Relaxed surfaces of Y2CoIn (P4/mmm)

Miller indices refer to the conventional cell with roughly a = 3.5 Å, c = 7.5 Å. A slab's termination, or an adsorbate's site, needn't be the most stable one. Unless it was free, the lattice is the bulk crystal's, which may come from another functional.

A (102) slab (5 Co, 5 In and 10 Y atoms, net moment 3.4 μB), relaxed in r2SCAN:
20
Lattice="3.5184 0 0 0 10.2866 0 0 0 25.8916" pbc="T T F"
Y 0 0.955 7.466
In 1.759 3.822 7.701
Y 0 6.862 7.928
Co 1.759 9.154 8.218
In 1.759 1.607 10.135
Y 0 9.136 10.336
Co 1.759 6.752 10.425
Y 0 4.375 10.504
Co 1.759 4.27 12.946
Y 0 6.652 12.892
In 1.759 9.413 12.946
Y 0 1.887 12.999
Y 0 4.164 15.387
Co 1.759 1.787 15.466
Y 0 9.69 15.555
In 1.759 6.932 15.757
Co 1.759 9.671 17.673
Y 0 1.677 17.964
In 1.759 4.717 18.19
Y 0 7.584 18.425

A (212) slab (8 Co, 8 In and 16 Y atoms, net moment 6.2 μB), relaxed in r2SCAN:
32
Lattice="7.8673 0 0 1.5735 8.1364 0 0 0 25.6415" pbc="T T F"
Y 1.622 6.962 7.713
In 7.129 4.553 7.762
Y 4.885 2.121 7.899
Co 2.589 0.421 8.182
In 3.917 5.022 9.021
Y 1.519 2.683 9.114
Y 6.275 7.232 9.116
Co 7.034 0.841 9.401
In 8.661 5.599 10.531
Co 3.946 1.534 10.624
Y 3.17 7.855 10.626
Y 6.298 3.322 10.75
Y 6.258 0.292 12.054
Co 0.794 2.127 12.07
Y 3.125 3.916 12.117
In 5.498 6.184 12.056
Y 3.169 0.953 13.525
Co 5.5 2.742 13.571
Y 7.903 4.576 13.587
In 2.369 6.821 13.585
Y 7.864 1.547 14.891
Co 2.347 3.335 15.017
Y 4.697 5.15 15.015
In 7.073 7.406 15.111
Co 7.127 4.027 16.241
Y 4.774 2.186 16.527
Y 1.593 5.773 16.526
In 3.95 7.983 16.621
Co 3.705 4.447 17.46
Y 1.409 2.747 17.742
In 7.033 0.316 17.879
Y 6.245 6.043 17.929

A (201) slab (14 Co, 14 In and 28 Y atoms, net moment 6.2 μB), relaxed in r2SCAN with the first 22 atoms held:
56
Lattice="7.0367 0 0 0 15.4133 0 0 0 27.2892" pbc="T T F"
Y 0 8.096 11.449
Y 3.518 8.096 11.449
In 1.759 2.448 11.932
In 5.278 2.448 11.932
Y 0 12.213 12.414
Y 3.518 12.213 12.414
Co 1.759 6.1 12.788
Co 5.278 6.1 12.788
Y 0 15.401 13.162
Y 3.518 15.401 13.162
In 1.759 9.753 13.645
In 5.278 9.753 13.645
Y 0 4.105 14.127
Y 3.518 4.105 14.127
Co 1.759 13.406 14.501
Co 5.278 13.406 14.501
Y 0 7.293 14.875
Y 3.518 7.293 14.875
In 1.759 1.645 15.357
In 5.278 1.645 15.357
Y 0 11.41 15.84
Y 3.518 11.41 15.84
In 5.278 4.701 8.049
In 1.759 4.733 8.06
Y 3.524 7.796 8.052
Y 7.031 7.796 8.052
Y 3.568 1.704 9.31
Y 6.987 1.704 9.31
Y 0.032 13.487 9.334
Y 3.486 13.487 9.334
Co 5.278 6.838 9.726
Co 1.759 6.862 9.725
In 1.759 10.506 9.771
In 5.278 10.491 9.768
Co 1.759 0.207 10.361
Y 3.52 4.936 10.731
Y 7.035 4.936 10.731
Co 5.278 15.096 10.764
Co 1.759 13.804 11.489
Co 5.278 5.702 15.8
Co 1.759 4.41 16.526
Y 0.002 14.57 16.558
Y 3.516 14.57 16.558
Co 5.278 3.885 16.928
In 1.759 9.014 17.522
In 5.278 9 17.519
Co 5.278 12.644 17.564
Co 1.759 12.668 17.563
Y 0.05 2.388 17.979
Y 3.469 2.388 17.979
Y 3.55 6.019 17.955
Y 7.005 6.019 17.955
Y 0.006 11.71 19.238
Y 3.512 11.71 19.238
In 1.759 14.805 19.24
In 5.278 14.773 19.229

A (001) slab (2 Co, 2 In and 4 Y atoms, net moment 1.8 μB), relaxed in r2SCAN with the first 3 atoms held:
8
Lattice="3.5184 0 0 0 3.5184 0 0 0 28.1922" pbc="T T F"
Co 1.759 1.759 11.402
Y 0 0 13.039
In 1.759 1.759 15.153
In 1.759 1.759 7.694
Y 0 0 9.763
Y 0 0 17.276
Co 1.759 1.759 18.971
Y 0 0 20.494

A (101) slab (8 Co, 8 In and 16 Y atoms, net moment 4.7 μB), relaxed in r2SCAN:
32
Lattice="3.5184 0 0 0 16.5743 0 0 0 28.0422" pbc="T T F"
In 1.759 2.095 7.795
Y 0 15.957 8.317
Y 0 7.783 8.356
Co 1.759 6.086 9.531
Co 1.759 14.468 9.792
Y 0 12.257 9.924
Y 0 3.809 9.959
In 1.759 9.434 10.524
In 1.759 0.977 10.695
Y 0 6.737 11.581
Y 0 15.049 11.775
Co 1.759 4.529 12.439
Co 1.759 12.826 12.436
Y 0 10.652 13.149
Y 0 2.33 13.253
In 1.759 7.959 13.907
In 1.759 16.228 14.135
Y 0 5.282 14.789
Y 0 13.534 14.893
Co 1.759 3.083 15.603
Co 1.759 11.36 15.607
Y 0 9.137 16.267
Y 0 0.875 16.461
In 1.759 6.635 17.347
In 1.759 14.752 17.518
Y 0 3.802 18.083
Y 0 11.929 18.118
Co 1.759 9.718 18.251
Co 1.759 1.526 18.511
Y 0 8.229 19.725
Y 0 16.403 19.686
In 1.759 5.517 20.247

A (104) slab (7 Co, 7 In and 14 Y atoms, net moment 4.3 μB), relaxed in r2SCAN:
28
Lattice="3.5184 0 0 0 15.9487 0 0 0 26.466" pbc="T T F"
Y 0 3.235 7.768
In 1.759 13.107 8.373
Y 0 7.288 8.667
Co 1.759 5.142 8.814
Y 0 15.764 9.269
In 1.759 9.989 9.651
Co 1.759 2.07 9.951
Y 0 4.336 10.742
Y 0 12.504 10.956
In 1.759 6.925 11.391
Co 1.759 14.843 11.495
Y 0 1.149 12.272
Y 0 9.421 12.586
In 1.759 3.743 13.233
Co 1.759 11.717 13.233
Y 0 14.013 13.88
Y 0 6.336 14.194
Co 1.759 8.591 14.971
In 1.759 0.56 15.075
Y 0 10.93 15.51
Y 0 3.149 15.724
Co 1.759 5.415 16.515
In 1.759 13.444 16.815
Y 0 7.67 17.197
Co 1.759 2.343 17.652
Y 0 0.197 17.799
In 1.759 10.326 18.093
Y 0 4.25 18.698

A (103) slab (12 Co, 12 In and 24 Y atoms, net moment 7.3 μB), relaxed in r2SCAN:
48
Lattice="3.5184 0 0 0 25.9005 0 0 0 27.531" pbc="T T F"
In 1.759 1.119 7.819
Y 0 3.832 8.283
Y 0 16.804 8.431
Y 0 7.996 8.737
Y 0 20.982 8.817
Co 1.759 5.902 9.173
Co 1.759 18.844 9.216
In 1.759 23.827 9.404
In 1.759 10.685 9.589
Y 0 13.563 10.311
Y 0 0.588 10.408
Co 1.759 2.987 10.679
Co 1.759 15.904 10.716
Y 0 5.354 11.18
Y 0 18.288 11.232
In 1.759 8.048 11.493
In 1.759 20.96 11.562
Y 0 10.654 12.42
Y 0 23.612 12.37
Co 1.759 13.021 12.665
Co 1.759 0.043 12.807
Y 0 2.393 13.135
Y 0 15.328 13.127
In 1.759 5.074 13.744
In 1.759 18.05 13.787
Y 0 7.796 14.404
Y 0 20.731 14.396
Co 1.759 23.082 14.724
Co 1.759 10.103 14.866
Y 0 12.47 15.111
Y 0 25.413 15.161
In 1.759 2.164 15.969
In 1.759 15.076 16.038
Y 0 4.836 16.299
Y 0 17.77 16.351
Co 1.759 7.221 16.815
Co 1.759 20.137 16.852
Y 0 22.537 17.123
Y 0 9.562 17.22
In 1.759 12.439 17.942
In 1.759 25.198 18.127
Co 1.759 4.28 18.315
Co 1.759 17.223 18.358
Y 0 2.143 18.714
Y 0 15.129 18.794
Y 0 6.32 19.1
Y 0 19.292 19.248
In 1.759 22.005 19.712

A (320) slab (11 Co, 11 In and 22 Y atoms, net moment 7.2 μB), relaxed in r2SCAN:
44
Lattice="7.5032 0 0 0 12.6857 0 0 0 26.034" pbc="T T F"
Y 6.73 0.446 7.955
In 4.077 2.496 8.185
Y 1.717 4.885 8.484
Y 5.795 5.177 8.523
Co 7.256 3.005 8.831
In 3.626 7.38 9.177
Co 0.144 7.327 9.383
Y 5.868 9.697 9.545
Y 1.68 9.938 9.501
In 4.033 12.293 9.766
Co 7.353 12.132 10.317
Y 1.693 1.82 10.394
Y 5.859 2.071 10.774
Co 0.178 4.362 10.918
In 3.677 4.439 10.962
Y 5.909 6.772 11.575
Y 1.635 6.86 11.601
Co 0.006 9.313 11.914
In 3.775 9.186 11.976
Y 1.691 11.684 12.438
Y 5.84 11.704 12.595
Co 0 1.464 13.017
In 3.752 1.464 13.017
Y 1.663 3.909 13.439
Y 5.812 3.929 13.596
Co 7.497 6.3 14.12
In 3.728 6.427 14.058
Y 5.868 8.754 14.433
Y 1.594 8.841 14.459
In 3.826 11.174 15.072
Co 7.325 11.251 15.116
Y 1.644 0.856 15.26
Y 5.811 1.107 15.64
Co 0.15 3.482 15.717
In 3.47 3.32 16.268
Y 5.823 5.675 16.533
Y 1.635 5.917 16.489
Co 7.359 8.286 16.651
In 3.878 8.233 16.857
Co 0.247 12.608 17.203
Y 1.708 10.436 17.511
Y 5.787 10.728 17.55
In 3.426 0.432 17.849
Y 0.774 2.482 18.079

A (103) slab (6 Co, 6 In and 12 Y atoms, net moment 3.7 μB), relaxed in r2SCAN with the first 8 atoms held:
24
Lattice="3.5184 0 0 0 12.9502 0 0 0 26.8271" pbc="T T F"
Y 0 10.613 11.727
Co 1.759 0.046 12.042
Y 0 2.428 12.358
In 1.759 5.087 13.062
Y 0 7.746 13.766
Co 1.759 10.128 14.081
Y 0 12.511 14.396
In 1.759 2.219 15.1
Y 0 3.785 7.719
Y 0 7.95 8.057
Co 1.759 5.827 8.462
In 1.759 10.652 8.89
Y 0 0.564 9.633
Co 1.759 2.945 9.975
Y 0 5.354 10.497
In 1.759 8.03 10.835
Y 0 4.861 15.653
Co 1.759 7.212 16.188
Y 0 9.61 16.442
In 1.759 12.245 17.38
Co 1.759 4.264 17.654
Y 0 2.089 17.891
Y 0 6.365 18.55
In 1.759 9.08 19.031

A (100) slab (4 Co, 4 In and 8 Y atoms, net moment 3.5 μB), relaxed in r2SCAN with the first 6 atoms held:
16
Lattice="3.5184 0 0 0 7.5032 0 0 0 29.3735" pbc="T T F"
Co 1.759 0 12.928
In 1.759 3.752 12.928
Y 0 1.637 14.687
Y 0 5.866 14.687
Co 1.759 0 16.446
In 1.759 3.752 16.446
Y 0 6.511 7.922
In 1.759 4.009 9.224
Co 1.759 7.332 9.751
Y 0 1.725 10.965
Y 0 5.872 11.285
Y 0 1.632 18.088
Y 0 5.778 18.408
Co 1.759 0.171 19.623
In 1.759 3.494 20.15
Y 0 0.992 21.451

A (114) slab (7 Co, 7 In and 14 Y atoms, net moment 4.7 μB), relaxed in r2SCAN:
28
Lattice="4.9757 0 0 0 12.4631 0 0 0 24.6674" pbc="T T F"
Y 0 1.056 7.629
In 0 4.286 7.826
Y 0 7.718 8.121
Co 0 10.827 8.362
In 2.488 2.326 9.105
Y 2.488 11.35 9.054
Y 2.488 5.585 9.521
Co 2.488 8.425 9.595
In 0 0.25 10.676
Co 0 6.522 10.792
Y 0 9.479 10.805
Y 0 3.555 11.009
Y 2.488 7.467 12.236
Co 2.488 4.517 12.334
In 2.488 10.749 12.334
Y 2.488 1.568 12.431
Y 0 5.479 13.659
Co 0 2.513 13.876
Y 0 12.018 13.862
In 0 8.784 13.991
Co 2.488 0.61 15.072
Y 2.488 3.45 15.147
In 2.488 6.709 15.562
Y 2.488 10.147 15.614
Co 0 10.67 16.305
Y 0 1.317 16.547
In 0 4.749 16.841
Y 0 7.979 17.038

A (216) slab (11 Co, 11 In and 22 Y atoms, net moment 7.3 μB), relaxed in r2SCAN with the first 14 atoms held:
44
Lattice="7.8673 0 0 -3.1469 12.0593 0 0 0 25.4632" pbc="T T F"
Y 4.72 8.41 10.96
Y 3.147 3.908 11.566
In 3.934 0.745 11.753
Co 2.36 6.775 11.753
Y 1.573 9.641 11.939
Y 0 5.14 12.545
In 0.787 1.977 12.732
Co -0.787 8.007 12.732
Y -1.573 10.873 12.918
Y 4.72 6.372 13.524
In 5.507 3.209 13.711
Co 3.934 9.239 13.711
Y 6.294 0.046 13.897
Y 1.573 7.604 14.503
Y 4.784 10.956 7.677
In 5.42 7.762 7.863
Y 6.402 4.54 8.095
Co 7.02 1.448 8.346
Y 4.711 0.219 8.573
In 2.438 9.124 8.746
Y 3.072 5.777 8.895
Co 4.142 3.091 9.117
Y 1.584 1.632 9.475
In -0.781 10.371 9.69
Y 0 7.181 9.948
Co 0.713 4.392 9.978
Y 6.307 2.631 10.722
Co 5.506 5.545 10.678
In 3.97 11.585 10.657
Y 3.134 1.323 14.741
In 2.324 4.428 14.806
Co 0.787 10.469 14.785
Y -1.573 8.833 15.516
Co -2.287 11.621 15.485
In -0.793 5.643 15.773
Y -0.01 2.322 15.988
Co 5.299 0.863 16.346
Y 3.222 10.236 16.568
In 3.856 6.889 16.718
Y 4.73 3.735 16.891
Co 2.42 2.506 17.117
Y -0.108 11.473 17.369
In 0.874 8.251 17.6
Y 1.51 5.058 17.786
